Relaxed surfaces of TaAlB4 (P6/mmm)

Miller indices refer to the conventional cell with roughly a = 3.0 Å, c = 6.6 Å. A slab's termination, or an adsorbate's site, needn't be the most stable one. Unless it was free, the lattice is the bulk crystal's, which may come from another functional.

A (0001) slab (4 Al, 16 B and 4 Ta atoms), relaxed in r2SCAN:
24
Lattice="2.9914 0 0 0 5.1812 0 0 0 28.5361" pbc="T T F"
Al 0 0 7.54
B 0 1.72 9.123
B 0 3.461 9.123
B 1.496 0.867 9.196
B 1.496 4.315 9.196
Ta 1.496 2.591 10.837
Ta 0 0 10.889
B 1.496 0.866 12.64
B 0 1.729 12.635
B 0 3.452 12.635
B 1.496 4.315 12.64
Al 0 0 14.27
Al 1.496 2.591 14.266
B 1.496 0.861 15.901
B 0 1.725 15.896
B 0 3.457 15.896
B 1.496 4.32 15.901
Ta 1.496 2.591 17.647
Ta 0 0 17.699
B 0 1.724 19.34
B 0 3.457 19.34
B 1.496 0.87 19.414
B 1.496 4.311 19.414
Al 1.496 2.591 20.996

A (0001) slab with H added as an adsorbate (16 Al, 64 B, 1 H and 16 Ta atoms), relaxed in r2SCAN with the first 52 atoms held:
97
Lattice="5.9828 5.1812 0 -5.9828 5.1812 0 0 0 28.5361" pbc="T T F"
Al 0 0 6.29
Al -2.991 5.181 6.29
Al 0 5.181 6.29
Al 2.991 5.181 6.29
B 0 1.72 7.873
B -2.991 3.461 7.873
B 0 3.461 7.873
B 2.991 3.461 7.873
B -4.487 4.315 7.946
B -1.496 4.315 7.946
B 1.496 4.315 7.946
B 4.487 4.315 7.946
B -4.487 6.048 7.946
B -1.496 6.048 7.946
B 1.496 6.048 7.946
B 4.487 6.048 7.946
B -2.991 6.902 7.873
B 0 6.902 7.873
B 2.991 6.902 7.873
B 0 8.642 7.873
Ta 0 0 9.639
Ta -1.496 2.591 9.587
Ta 1.496 2.591 9.587
Ta -2.991 5.181 9.639
Ta 0 5.181 9.639
Ta 2.991 5.181 9.639
Ta -1.496 7.772 9.587
Ta 1.496 7.772 9.587
B 0 1.729 11.385
B -2.991 3.452 11.385
B 0 3.452 11.385
B 2.991 3.452 11.385
B -4.487 4.315 11.39
B -1.496 4.315 11.39
B 1.496 4.315 11.39
B 4.487 4.315 11.39
B -4.487 6.047 11.39
B -1.496 6.047 11.39
B 1.496 6.047 11.39
B 4.487 6.047 11.39
B -2.991 6.91 11.385
B 0 6.91 11.385
B 2.991 6.91 11.385
B 0 8.633 11.385
Al 0 0 13.02
Al -1.496 2.591 13.016
Al 1.496 2.591 13.016
Al -2.991 5.181 13.02
Al 0 5.181 13.02
Al 2.991 5.181 13.02
Al -1.496 7.772 13.016
Al 1.496 7.772 13.016
B -0.002 1.723 14.64
B -2.99 3.456 14.644
B -0.002 3.457 14.64
B 2.993 3.457 14.64
B -4.487 4.317 14.645
B -1.496 4.32 14.65
B 1.496 4.322 14.645
B 4.487 4.32 14.65
B -4.487 6.04 14.645
B 1.496 6.045 14.644
B -2.99 6.905 14.64
B -0.002 6.906 14.644
B 2.993 6.906 14.644
B -0.002 8.637 14.644
B -1.496 6.042 14.65
B 4.487 6.042 14.65
Ta 0.004 0.006 16.448
Ta -1.483 2.59 16.42
Ta 1.496 2.59 16.372
Ta -2.996 5.187 16.448
Ta 0.004 5.175 16.448
Ta 2.987 5.175 16.448
Ta -1.509 7.771 16.42
Ta 1.495 7.771 16.388
B -0.001 1.722 18.118
B -3.001 3.461 18.079
B 0 3.459 18.118
B 2.991 3.459 18.118
B -2.991 6.904 18.118
B 0.009 6.901 18.08
B 2.982 6.901 18.079
B 0.01 8.642 18.079
B -4.487 4.309 18.157
B -1.505 4.316 18.164
B 1.495 4.317 18.154
B 4.496 4.316 18.164
B -4.487 6.047 18.155
B -1.487 6.044 18.163
B 4.478 6.044 18.163
B 1.496 6.054 18.159
Al 1.496 2.591 19.563
Al -1.66 2.589 19.76
Al -1.331 7.771 19.76
Al 1.496 7.773 19.764
H 1.491 2.594 21.136

A (0001) slab with N added as an adsorbate (16 Al, 64 B, 1 N and 16 Ta atoms), relaxed in r2SCAN with the first 52 atoms held:
97
Lattice="5.9828 5.1812 0 -5.9828 5.1812 0 0 0 28.5361" pbc="T T F"
Al 0 0 6.29
Al -2.991 5.181 6.29
Al 0 5.181 6.29
Al 2.991 5.181 6.29
B 0 1.72 7.873
B -2.991 3.461 7.873
B 0 3.461 7.873
B 2.991 3.461 7.873
B -4.487 4.315 7.946
B -1.496 4.315 7.946
B 1.496 4.315 7.946
B 4.487 4.315 7.946
B -4.487 6.048 7.946
B -1.496 6.048 7.946
B 1.496 6.048 7.946
B 4.487 6.048 7.946
B -2.991 6.902 7.873
B 0 6.902 7.873
B 2.991 6.902 7.873
B 0 8.642 7.873
Ta 0 0 9.639
Ta -1.496 2.591 9.587
Ta 1.496 2.591 9.587
Ta -2.991 5.181 9.639
Ta 0 5.181 9.639
Ta 2.991 5.181 9.639
Ta -1.496 7.772 9.587
Ta 1.496 7.772 9.587
B 0 1.729 11.385
B -2.991 3.452 11.385
B 0 3.452 11.385
B 2.991 3.452 11.385
B -4.487 4.315 11.39
B -1.496 4.315 11.39
B 1.496 4.315 11.39
B 4.487 4.315 11.39
B -4.487 6.047 11.39
B -1.496 6.047 11.39
B 1.496 6.047 11.39
B 4.487 6.047 11.39
B -2.991 6.91 11.385
B 0 6.91 11.385
B 2.991 6.91 11.385
B 0 8.633 11.385
Al 0 0 13.02
Al -1.496 2.591 13.016
Al 1.496 2.591 13.016
Al -2.991 5.181 13.02
Al 0 5.181 13.02
Al 2.991 5.181 13.02
Al -1.496 7.772 13.016
Al 1.496 7.772 13.016
B 0.004 1.726 14.644
B -2.991 3.458 14.649
B 0.004 3.455 14.644
B -4.488 4.32 14.642
B -1.495 4.32 14.642
B 1.498 4.317 14.639
B 4.485 4.317 14.639
B -4.485 6.046 14.639
B -1.498 6.046 14.639
B 1.495 6.043 14.642
B 4.488 6.043 14.642
B -0.004 6.908 14.644
B 2.991 6.904 14.649
B -0.004 8.636 14.644
B 2.991 3.457 14.657
B -2.991 6.905 14.657
Ta 0 0 16.423
Ta -1.497 2.591 16.389
Ta 1.524 2.591 16.424
Ta 0 5.181 16.423
Ta -1.524 7.772 16.424
Ta 1.497 7.772 16.389
Ta -2.991 5.167 16.463
Ta 2.991 5.196 16.462
B -0.002 1.714 18.081
B -2.991 3.461 18.125
B -0.001 3.467 18.081
B -4.49 4.314 18.138
B -1.493 4.314 18.138
B 1.46 4.335 18.11
B 4.523 4.335 18.11
B -4.523 6.028 18.11
B -1.46 6.028 18.11
B 1.493 6.049 18.138
B 4.49 6.049 18.138
B 0.002 6.895 18.081
B 2.991 6.902 18.125
B 0.001 8.649 18.081
B 2.991 3.497 18.255
B -2.991 6.867 18.254
N 2.991 2.591 19.556
Al -1.451 2.591 19.693
Al 1.451 7.772 19.693
Al 1.135 2.591 19.801
Al -1.135 7.772 19.801

A (0001) slab with N added as an adsorbate (16 Al, 64 B, 1 N and 16 Ta atoms), relaxed in r2SCAN with the first 52 atoms held:
97
Lattice="5.9828 5.1812 0 -5.9828 5.1812 0 0 0 28.5361" pbc="T T F"
Al 0 0 6.29
Al -2.991 5.181 6.29
Al 0 5.181 6.29
Al 2.991 5.181 6.29
B 0 1.72 7.873
B -2.991 3.461 7.873
B 0 3.461 7.873
B 2.991 3.461 7.873
B -4.487 4.315 7.946
B -1.496 4.315 7.946
B 1.496 4.315 7.946
B 4.487 4.315 7.946
B -4.487 6.048 7.946
B -1.496 6.048 7.946
B 1.496 6.048 7.946
B 4.487 6.048 7.946
B -2.991 6.902 7.873
B 0 6.902 7.873
B 2.991 6.902 7.873
B 0 8.642 7.873
Ta 0 0 9.639
Ta -1.496 2.591 9.587
Ta 1.496 2.591 9.587
Ta -2.991 5.181 9.639
Ta 0 5.181 9.639
Ta 2.991 5.181 9.639
Ta -1.496 7.772 9.587
Ta 1.496 7.772 9.587
B 0 1.729 11.385
B -2.991 3.452 11.385
B 0 3.452 11.385
B 2.991 3.452 11.385
B -4.487 4.315 11.39
B -1.496 4.315 11.39
B 1.496 4.315 11.39
B 4.487 4.315 11.39
B -4.487 6.047 11.39
B -1.496 6.047 11.39
B 1.496 6.047 11.39
B 4.487 6.047 11.39
B -2.991 6.91 11.385
B 0 6.91 11.385
B 2.991 6.91 11.385
B 0 8.633 11.385
Al 0 0 13.02
Al -1.496 2.591 13.016
Al 1.496 2.591 13.016
Al -2.991 5.181 13.02
Al 0 5.181 13.02
Al 2.991 5.181 13.02
Al -1.496 7.772 13.016
Al 1.496 7.772 13.016
B 0 1.722 14.623
B -2.993 3.457 14.646
B 0 3.459 14.623
B 2.993 3.457 14.646
B -4.488 4.315 14.646
B -1.495 4.323 14.642
B 1.495 4.323 14.642
B 4.488 4.315 14.646
B -4.487 6.039 14.642
B -1.495 6.048 14.646
B 1.495 6.048 14.646
B 4.487 6.039 14.642
B -2.99 6.905 14.646
B 0 6.909 14.649
B 2.99 6.905 14.646
B 0 8.635 14.649
Ta 0 0.004 16.43
Ta -1.503 2.591 16.373
Ta 1.503 2.591 16.373
Ta 0 5.177 16.43
Ta -1.513 7.772 16.43
Ta 1.513 7.772 16.43
Ta -2.991 5.181 16.463
Ta 2.991 5.181 16.463
B 0 1.716 18.016
B 0 3.465 18.016
B -1.493 4.316 18.132
B 1.493 4.316 18.132
B -4.489 6.046 18.132
B 4.489 6.046 18.132
B 0 6.896 18.088
B 0 8.648 18.088
B -2.972 3.46 18.155
B 2.972 3.46 18.155
B -4.489 4.317 18.159
B 4.489 4.317 18.159
B -1.494 6.045 18.159
B 1.494 6.045 18.159
B -3.011 6.902 18.155
B 3.011 6.902 18.155
Al -1.316 2.591 19.66
Al 1.316 2.591 19.66
Al -1.382 7.772 19.762
Al 1.382 7.772 19.762
N 0 2.591 20.836

A (0001) slab with N added as an adsorbate (16 Al, 64 B, 1 N and 16 Ta atoms), relaxed in r2SCAN with the first 52 atoms held:
97
Lattice="5.9828 5.1812 0 -5.9828 5.1812 0 0 0 28.5361" pbc="T T F"
Al 0 0 6.29
Al -2.991 5.181 6.29
Al 0 5.181 6.29
Al 2.991 5.181 6.29
B 0 1.72 7.873
B -2.991 3.461 7.873
B 0 3.461 7.873
B 2.991 3.461 7.873
B -4.487 4.315 7.946
B -1.496 4.315 7.946
B 1.496 4.315 7.946
B 4.487 4.315 7.946
B -4.487 6.048 7.946
B -1.496 6.048 7.946
B 1.496 6.048 7.946
B 4.487 6.048 7.946
B -2.991 6.902 7.873
B 0 6.902 7.873
B 2.991 6.902 7.873
B 0 8.642 7.873
Ta 0 0 9.639
Ta -1.496 2.591 9.587
Ta 1.496 2.591 9.587
Ta -2.991 5.181 9.639
Ta 0 5.181 9.639
Ta 2.991 5.181 9.639
Ta -1.496 7.772 9.587
Ta 1.496 7.772 9.587
B 0 1.729 11.385
B -2.991 3.452 11.385
B 0 3.452 11.385
B 2.991 3.452 11.385
B -4.487 4.315 11.39
B -1.496 4.315 11.39
B 1.496 4.315 11.39
B 4.487 4.315 11.39
B -4.487 6.047 11.39
B -1.496 6.047 11.39
B 1.496 6.047 11.39
B 4.487 6.047 11.39
B -2.991 6.91 11.385
B 0 6.91 11.385
B 2.991 6.91 11.385
B 0 8.633 11.385
Al 0 0 13.02
Al -1.496 2.591 13.016
Al 1.496 2.591 13.016
Al -2.991 5.181 13.02
Al 0 5.181 13.02
Al 2.991 5.181 13.02
Al -1.496 7.772 13.016
Al 1.496 7.772 13.016
B -2.99 3.454 14.648
B -0.006 3.459 14.636
B 2.992 3.459 14.638
B -4.486 4.322 14.641
B 4.49 4.325 14.643
B -1.497 6.044 14.643
B 1.494 6.042 14.642
B 4.485 6.046 14.645
B -2.99 6.909 14.634
B 0 6.908 14.634
B 2.99 6.905 14.639
B 0.004 8.643 14.637
B -0.003 1.727 14.662
B -1.5 4.321 14.655
B 1.492 4.316 14.654
B -4.486 6.045 14.663
Ta -1.497 2.596 16.407
Ta 1.483 2.597 16.397
Ta -2.995 5.191 16.449
Ta 2.988 5.178 16.434
Ta -1.489 7.774 16.373
Ta 1.49 7.768 16.392
Ta 0.005 0.022 16.469
Ta -0.001 5.177 16.456
B 3 3.46 18.048
B -2.952 6.931 18.004
B -2.99 3.453 18.068
B -0.005 3.478 18.087
B -4.484 4.266 18.08
B -1.504 4.32 18.15
B 4.49 4.322 18.133
B 4.467 6.041 18.128
B -1.491 6.054 18.14
B -0.001 6.901 18.108
B 2.987 6.898 18.078
B -0.002 8.64 18.11
B 1.499 4.314 18.204
B 1.498 6.052 18.151
B 0.013 1.727 18.269
B -4.445 6.002 18.307
N 0.85 1.345 19.528
Al -1.591 2.585 19.699
Al -1.509 7.808 19.676
Al 1.574 7.804 19.735
Al 1.889 2.852 19.879

A (0001) slab (16 Al, 64 B and 16 Ta atoms), relaxed in r2SCAN with the first 52 atoms held:
96
Lattice="5.9828 5.1812 0 -5.9828 5.1812 0 0 0 28.5361" pbc="T T F"
Al 0 0 6.29
Al -2.991 5.181 6.29
Al 0 5.181 6.29
Al 2.991 5.181 6.29
B 0 1.72 7.873
B -2.991 3.461 7.873
B 0 3.461 7.873
B 2.991 3.461 7.873
B -4.487 4.315 7.946
B -1.496 4.315 7.946
B 1.496 4.315 7.946
B 4.487 4.315 7.946
B -4.487 6.048 7.946
B -1.496 6.048 7.946
B 1.496 6.048 7.946
B 4.487 6.048 7.946
B -2.991 6.902 7.873
B 0 6.902 7.873
B 2.991 6.902 7.873
B 0 8.642 7.873
Ta 0 0 9.639
Ta -1.496 2.591 9.587
Ta 1.496 2.591 9.587
Ta -2.991 5.181 9.639
Ta 0 5.181 9.639
Ta 2.991 5.181 9.639
Ta -1.496 7.772 9.587
Ta 1.496 7.772 9.587
B 0 1.729 11.385
B -2.991 3.452 11.385
B 0 3.452 11.385
B 2.991 3.452 11.385
B -4.487 4.315 11.39
B -1.496 4.315 11.39
B 1.496 4.315 11.39
B 4.487 4.315 11.39
B -4.487 6.047 11.39
B -1.496 6.047 11.39
B 1.496 6.047 11.39
B 4.487 6.047 11.39
B -2.991 6.91 11.385
B 0 6.91 11.385
B 2.991 6.91 11.385
B 0 8.633 11.385
Al 0 0 13.02
Al -1.496 2.591 13.016
Al 1.496 2.591 13.016
Al -2.991 5.181 13.02
Al 0 5.181 13.02
Al 2.991 5.181 13.02
Al -1.496 7.772 13.016
Al 1.496 7.772 13.016
B 0 1.724 14.643
B -2.991 3.457 14.645
B 0 3.457 14.643
B 2.991 3.457 14.643
B -4.488 4.32 14.649
B -1.495 4.32 14.649
B 1.495 4.32 14.649
B 4.487 4.32 14.649
B -4.488 6.043 14.649
B -1.495 6.043 14.649
B 1.495 6.043 14.649
B 4.488 6.043 14.649
B -2.991 6.906 14.643
B 0 6.905 14.643
B 2.991 6.906 14.644
B 0 8.639 14.643
Ta 0 0 16.447
Ta -1.494 2.591 16.395
Ta 1.494 2.591 16.395
Ta -2.991 5.181 16.448
Ta 0 5.181 16.447
Ta 2.991 5.182 16.447
Ta -1.494 7.772 16.395
Ta 1.494 7.772 16.395
B 0 1.724 18.09
B -2.991 3.458 18.086
B 0.001 3.458 18.09
B 2.991 3.459 18.086
B -2.991 6.904 18.085
B 0 6.905 18.09
B 2.991 6.905 18.086
B -0.001 8.639 18.09
B -4.487 4.311 18.16
B -1.496 4.311 18.16
B 1.496 4.311 18.16
B 4.487 4.311 18.16
B -4.487 6.052 18.16
B -1.496 6.052 18.16
B 1.496 6.052 18.16
B 4.487 6.052 18.16
Al -1.502 2.591 19.733
Al 1.508 2.591 19.738
Al -1.508 7.772 19.738
Al 1.502 7.772 19.733
